Relaxed point defects in ScC2AlBe (P3m1)

Each is one defect in a periodic cell, named by the atoms that it adds and removes. Nearby atoms may have rearranged, and its site needn't be the most stable one. Unless it was free, the lattice is the bulk crystal's, which may come from another functional.

One Al vacancy (Al15Be16C32Sc16), relaxed in r2SCAN:
79
Lattice="-1.6399 -8.521 5.55 -8.1993 2.8403 -5.55 13.1189 -22.7227 11.1001" pbc="T T T"
Al -5.025 1.045 -3.246
Be -6.568 -3.781 -1.833
Be -4.858 -0.926 -1.835
C -4.914 -4.732 -1.331
C -3.251 -1.916 -1.323
Sc -3.262 -5.693 0.003
Sc -6.587 -5.664 0.071
Sc -1.601 -2.819 0.065
C 0.009 -9.461 1.513
C -3.283 -9.471 1.574
C -6.563 -9.428 1.608
C -4.927 -6.637 1.596
C -1.631 -6.618 1.55
C 0.006 -3.746 1.605
Al -4.922 -10.41 2.208
Al -1.625 -10.402 2.17
Al -3.255 -7.581 2.186
Al 0.005 -7.575 2.169
Al -1.636 -4.736 2.206
Al 1.644 -4.711 2.221
Be -4.907 -12.304 3.72
Be -1.631 -12.285 3.706
Be 1.632 -12.298 3.712
Be -3.244 -9.47 3.718
Be 0.009 -9.456 3.725
Be 3.27 -9.475 3.715
Be -1.624 -6.639 3.728
C 1.65 -16.113 4.218
C 3.238 -13.261 4.228
C -3.27 -13.222 4.22
C -0.005 -13.215 4.209
C -1.626 -10.402 4.201
C 1.638 -10.405 4.201
C 0.011 -7.568 4.195
Sc -0.039 -17.067 5.443
Sc 4.972 -19.867 5.632
Sc 3.281 -17.058 5.577
Sc -1.631 -14.179 5.565
Sc 1.607 -14.211 5.55
Sc 4.891 -14.22 5.593
Sc 0.007 -11.319 5.593
Sc 3.255 -11.348 5.61
C 6.569 -20.762 6.98
C 1.659 -17.996 7.13
C 3.27 -15.154 7.137
C 0.002 -15.129 7.116
C 6.556 -15.146 7.128
C 3.311 -20.842 7.165
C 4.974 -18.014 7.168
Al -0.002 -18.928 7.722
Al 1.625 -16.102 7.745
Al 8.202 -16.079 7.737
Al 1.641 -21.783 7.764
Be 6.571 -18.984 7.765
Al 3.307 -18.94 7.777
Al 4.924 -16.1 7.759
Al 5.051 -21.677 7.871
Be 5.033 -18.009 9.171
Be 8.098 -18.006 9.156
Be 1.622 -23.691 9.267
Be 4.86 -23.673 9.281
Be 3.243 -20.88 9.28
Be 9.881 -20.887 9.259
C 6.567 -18.79 9.737
C 3.265 -24.651 9.776
C 6.56 -24.622 9.782
C 4.769 -21.867 9.821
C 8.361 -21.863 9.815
C 3.267 -18.952 9.78
Sc 6.561 -22.674 11.013
Sc 4.964 -19.905 11
Sc 8.202 -25.563 11.124
Sc 9.882 -22.736 11.147
Sc 4.925 -25.601 11.189
C 6.522 -26.526 12.708
C 9.841 -26.513 12.684
C 8.213 -23.671 12.674
Al 8.189 -27.465 13.307
C 9.882 -30.309 15.315
